Relaxed structures: Pm-3m TaIr3(110) on R-3c LaAlO3(10-14)

2 cells of TaIr3(110) on 1 of LaAlO3(10-14), with [1-10] along [1-210]; the film is strained by −2.7% and −2.8% in the plane and +1.7% along its normal. The learned potential PET-MAD placed the film on the substrate, for up to three pairs of terminations. DFT then relaxed up to 6 Å on each side of the interface, with the rest of the substrate held and the rest of the film rigid, and the same atoms of each slab alone.

The interface (14 Al, 30 Ir, 14 La, 42 O and 10 Ta atoms), relaxed in r2SCAN+rVV10:
110
Lattice="5.3496 0 0 0 7.5583 0 0 0 46.08" pbc="T T F"
O 4.331 3.742 6.83
O 4.316 7.544 6.874
O 2.484 1.871 7.738
La 5.292 1.87 7.831
O 2.603 5.635 7.798
La 5.268 5.641 7.795
Al 2.841 3.738 7.921
Al 2.821 7.549 7.943
O 1.249 7.492 9.02
O 1.307 3.794 9.096
O 3.935 3.668 9.347
O 3.873 0.053 9.414
Al 5.344 3.751 10.537
La 2.647 5.626 10.534
O 5.26 5.645 10.517
Al 0.007 7.535 10.536
O 0.126 1.863 10.556
La 2.646 1.879 10.581
O 1.434 7.44 11.778
O 4.011 3.67 11.891
O 1.331 3.849 11.88
O 4.123 0.06 11.998
La 0 1.868 13.212
O 2.524 1.868 13.212
Al 2.675 3.758 13.212
La 0 5.647 13.212
O 2.825 5.647 13.212
Al 2.675 7.537 13.212
O 4.087 3.655 14.472
O 1.262 7.434 14.472
O 3.937 0.089 14.622
O 1.413 3.868 14.622
O 0.15 1.875 15.881
La 2.675 1.875 15.881
Al 0 3.765 15.881
La 2.675 5.654 15.881
O 5.199 5.654 15.881
Al 0 7.544 15.881
O 3.937 3.662 17.141
O 1.413 7.441 17.141
O 4.087 0.096 17.291
O 1.262 3.875 17.291
La 0 1.882 18.551
O 2.524 1.882 18.551
Al 2.675 3.772 18.551
La 0 5.662 18.551
O 2.825 5.662 18.551
Al 2.675 7.551 18.551
O 4.122 3.655 19.772
O 4.014 0.115 19.876
O 1.336 7.46 19.912
O 1.439 3.873 20.015
La 2.672 1.877 21.16
Al 5.33 3.802 21.241
O 5.203 5.664 21.182
Al 5.315 7.531 21.242
O 0.167 1.889 21.272
La 2.673 5.682 21.256
O 3.9 0.114 22.433
O 3.84 3.671 22.362
O 1.196 7.424 22.743
O 1.138 3.915 22.808
Al 2.724 0.006 23.803
O 2.451 1.891 23.798
Al 2.716 3.775 23.784
O 2.731 5.668 23.844
La 0.027 1.883 23.86
La 0.114 5.678 24.25
O 4.119 3.691 24.94
O 4.12 0.093 24.965
Ta 3.88 0.049 26.883
Ir 1.256 0.084 26.876
Ir 1.255 3.72 26.887
Ta 3.885 3.748 26.868
Ir 5.221 5.678 28.01
Ir 2.558 5.678 28.101
Ir 2.568 1.902 28.229
Ir 5.237 1.9 28.201
Ta 1.23 3.818 29.641
Ir 3.912 3.813 29.644
Ta 1.231 7.54 29.639
Ir 3.913 7.546 29.649
Ir 2.573 1.901 31.016
Ir 5.248 1.901 31.015
Ir 2.578 5.679 31.031
Ir 5.242 5.679 31.036
Ir 1.237 0.012 32.419
Ta 3.912 0.01 32.42
Ir 1.237 3.791 32.419
Ta 3.912 3.789 32.42
Ir 2.575 1.9 33.816
Ir 5.25 1.899 33.817
Ir 2.575 5.679 33.816
Ir 5.25 5.678 33.817
Ta 1.237 0.011 35.223
Ir 3.913 0.011 35.202
Ta 1.237 3.79 35.223
Ir 3.913 3.79 35.202
Ir 2.579 1.898 36.585
Ir 5.25 1.899 36.586
Ir 2.579 5.677 36.585
Ir 5.25 5.678 36.586
Ir 1.241 0.011 37.949
Ir 1.241 3.79 37.949
Ta 3.914 0.01 38.06
Ta 3.914 3.789 38.06
Ir 2.588 1.9 39.276
Ir 5.247 1.897 39.276
Ir 2.588 5.679 39.276
Ir 5.247 5.677 39.276

The strained slab of Pm-3m TaIr3(110) alone (30 Ir and 10 Ta atoms), relaxed in r2SCAN+rVV10:
40
Lattice="5.3496 0 0 0 7.5583 0 0 0 25.6" pbc="T T F"
Ir 1.22 3.777 6.597
Ir 1.22 7.557 6.597
Ta 3.894 3.777 6.664
Ta 3.894 7.556 6.664
Ir 2.559 1.888 7.817
Ir 5.229 1.888 7.817
Ir 2.559 5.667 7.817
Ir 5.229 5.667 7.817
Ta 1.219 3.777 9.332
Ir 3.894 3.777 9.278
Ta 1.219 7.556 9.331
Ir 3.894 7.556 9.278
Ir 2.562 1.888 10.707
Ir 5.226 1.888 10.707
Ir 2.562 5.667 10.707
Ir 5.226 5.667 10.708
Ir 1.219 3.778 12.114
Ta 3.895 3.777 12.114
Ir 1.219 7.557 12.114
Ta 3.895 7.556 12.114
Ir 2.557 1.887 13.51
Ir 5.232 1.886 13.511
Ir 2.557 5.667 13.51
Ir 5.232 5.666 13.511
Ta 1.219 3.777 14.918
Ir 3.895 3.778 14.897
Ta 1.219 7.556 14.918
Ir 3.895 7.557 14.897
Ir 2.561 1.885 16.279
Ir 5.232 1.887 16.281
Ir 2.561 5.664 16.279
Ir 5.232 5.666 16.281
Ir 1.223 3.777 17.644
Ir 1.223 7.556 17.644
Ta 3.896 3.777 17.754
Ta 3.896 7.556 17.754
Ir 2.57 1.887 18.97
Ir 5.229 1.885 18.97
Ir 2.57 5.666 18.97
Ir 5.229 5.664 18.97

The interface (14 Al, 30 Ir, 14 La, 42 O and 10 Ta atoms), relaxed in r2SCAN+rVV10:
110
Lattice="5.3496 0 0 0 7.5583 0 0 0 46.08" pbc="T T F"
O 1.676 3.75 6.905
O 3.669 7.53 6.907
O 0.037 1.844 7.879
La 2.666 1.843 7.855
La 2.683 5.625 7.855
O 5.315 5.625 7.877
Al 0.211 3.741 7.996
Al 5.137 7.52 7.997
O 3.907 3.704 9.006
O 1.441 7.483 9.011
O 4.159 0.001 9.507
O 1.188 3.781 9.505
La 0.007 1.851 10.61
O 2.598 1.855 10.583
Al 2.676 3.744 10.588
O 2.753 5.633 10.584
La 5.341 5.63 10.61
Al 2.672 7.523 10.589
O 4.128 3.674 11.802
O 1.222 7.453 11.803
O 3.88 0.045 12.07
O 1.469 3.824 12.07
O 0.15 1.861 13.264
La 2.675 1.861 13.264
Al 0 3.75 13.264
La 2.675 5.64 13.264
O 5.199 5.64 13.264
Al 0 7.53 13.264
O 3.937 3.647 14.524
O 1.413 7.427 14.524
O 4.087 0.081 14.674
O 1.262 3.861 14.674
La 0 1.868 15.934
O 2.524 1.868 15.934
Al 2.675 3.758 15.934
La 0 5.647 15.934
O 2.825 5.647 15.934
Al 2.675 7.537 15.934
O 4.087 3.655 17.194
O 1.262 7.434 17.194
O 3.937 0.089 17.344
O 1.413 3.868 17.344
O 0.15 1.875 18.603
La 2.675 1.875 18.603
Al 0 3.765 18.603
La 2.675 5.654 18.603
O 5.199 5.654 18.603
Al 0 7.544 18.603
O 3.91 3.675 19.83
O 1.44 7.454 19.829
O 4.121 0.08 20.066
O 1.229 3.859 20.066
La 0.009 1.885 21.242
La 5.341 5.664 21.241
O 2.547 1.884 21.262
Al 2.688 3.773 21.296
O 2.803 5.663 21.263
Al 2.662 7.552 21.296
O 4.131 3.691 22.449
O 1.218 7.472 22.448
O 3.823 0.083 22.836
O 1.527 3.862 22.835
O 0.113 1.892 23.824
Al 5.32 3.778 23.78
O 5.239 5.672 23.821
Al 0.03 7.557 23.78
La 2.653 1.903 24.14
La 2.696 5.683 24.142
O 4.139 3.737 25.177
O 1.216 7.513 25.175
Ir 2.823 0.029 26.7
Ir 2.533 3.806 26.702
Ta 0.034 0.004 26.851
Ta 5.322 3.784 26.852
Ir 1.347 1.899 28.104
Ir 4 1.899 28.117
Ir 1.355 5.678 28.114
Ir 4.008 5.679 28.104
Ta 2.671 0.01 29.546
Ta 2.684 3.79 29.546
Ir 0.012 0.014 29.551
Ir 5.344 3.793 29.551
Ir 1.336 1.901 30.95
Ir 4.019 1.906 30.951
Ir 1.337 5.685 30.951
Ir 4.02 5.68 30.95
Ta 0.004 0.012 32.346
Ir 2.678 0.013 32.345
Ta 0.004 3.791 32.346
Ir 2.678 3.793 32.345
Ir 1.341 1.901 33.743
Ir 4.016 1.902 33.742
Ir 1.341 5.68 33.743
Ir 4.016 5.681 33.742
Ir 0.004 0.013 35.128
Ta 2.678 0.012 35.149
Ir 0.004 3.792 35.128
Ta 2.678 3.792 35.149
Ir 1.341 1.901 36.512
Ir 4.02 1.9 36.511
Ir 1.341 5.68 36.512
Ir 4.02 5.679 36.511
Ir 2.682 0.012 37.875
Ir 2.682 3.791 37.875
Ta 0.005 0.012 37.986
Ta 0.005 3.791 37.986
Ir 1.339 1.899 39.201
Ir 4.029 1.902 39.202
Ir 1.339 5.678 39.201
Ir 4.029 5.681 39.202

The interface (14 Al, 30 Ir, 14 La, 42 O and 10 Ta atoms), relaxed in r2SCAN+rVV10:
110
Lattice="5.3496 0 0 0 7.5583 0 0 0 46.08" pbc="T T F"
O 3.652 3.746 6.898
O 1.693 7.523 6.895
O 0.055 1.879 7.858
La 2.665 1.887 7.862
La 2.684 5.663 7.862
O 5.296 5.656 7.86
Al 5.129 3.759 7.982
Al 0.22 7.539 7.982
O 3.93 0.034 9.04
O 1.417 3.813 9.045
O 4.14 3.696 9.472
O 1.208 7.476 9.471
La 0.002 1.863 10.61
O 2.571 1.865 10.588
Al 2.689 3.753 10.594
O 2.78 5.645 10.587
La 5.347 5.641 10.611
Al 2.66 7.532 10.593
O 4.055 0.058 11.884
O 1.296 3.838 11.886
O 3.959 3.661 11.994
O 1.392 7.439 11.995
O 0.15 1.861 13.269
La 2.675 1.861 13.269
Al 0 3.75 13.269
La 2.675 5.64 13.269
O 5.199 5.64 13.269
Al 0 7.53 13.269
O 3.937 3.647 14.529
O 1.413 7.427 14.529
O 4.087 0.081 14.679
O 1.262 3.861 14.679
La 0 1.868 15.939
O 2.524 1.868 15.939
Al 2.675 3.758 15.939
La 0 5.647 15.939
O 2.825 5.647 15.939
Al 2.675 7.537 15.939
O 4.087 3.655 17.198
O 1.262 7.434 17.198
O 3.937 0.089 17.349
O 1.413 3.868 17.349
O 0.15 1.875 18.608
La 2.675 1.875 18.608
Al 0 3.765 18.608
La 2.675 5.654 18.608
O 5.199 5.654 18.608
Al 0 7.544 18.608
O 4.02 0.097 19.943
O 1.332 3.881 19.941
O 4.021 3.658 19.964
O 1.332 7.434 19.961
La 0 5.661 21.25
O 2.509 1.873 21.252
La 5.348 1.881 21.253
Al 2.653 3.763 21.294
O 2.839 5.652 21.265
Al 2.695 7.546 21.294
O 4.04 0.107 22.542
O 1.301 3.881 22.538
O 1.441 7.426 22.748
O 3.9 3.641 22.754
O 0.15 1.866 23.828
Al 0.043 3.763 23.795
O 5.197 5.646 23.823
Al 5.302 7.543 23.795
La 2.651 1.859 24.129
La 2.696 5.638 24.109
O 4.145 0.043 25.205
O 1.203 3.825 25.203
Ir 2.821 3.732 26.702
Ir 2.527 7.509 26.702
Ta 0.027 3.761 26.865
Ta 5.321 7.54 26.865
Ir 1.343 1.864 28.114
Ir 3.994 1.865 28.129
Ir 1.353 5.644 28.13
Ir 4.004 5.643 28.117
Ir 0.008 3.749 29.565
Ta 2.667 3.752 29.555
Ta 2.68 7.532 29.556
Ir 5.339 7.528 29.565
Ir 1.332 1.862 30.962
Ir 4.015 1.857 30.963
Ir 1.332 5.636 30.963
Ir 4.016 5.641 30.962
Ta 0 3.75 32.357
Ir 2.673 3.751 32.357
Ta 0 7.529 32.357
Ir 2.673 7.53 32.357
Ir 1.337 1.86 33.754
Ir 4.012 1.86 33.753
Ir 1.337 5.639 33.754
Ir 4.012 5.64 33.753
Ir 0 3.751 35.14
Ir 0 7.53 35.14
Ta 2.674 3.75 35.161
Ta 2.674 7.529 35.161
Ir 1.337 1.86 36.523
Ir 4.016 1.858 36.522
Ir 1.337 5.639 36.523
Ir 4.016 5.638 36.522
Ir 2.677 3.75 37.887
Ir 2.677 7.529 37.887
Ta 0.001 3.75 37.997
Ta 0.001 7.529 37.997
Ir 1.335 1.858 39.213
Ir 4.024 1.86 39.213
Ir 1.335 5.637 39.213
Ir 4.024 5.639 39.213
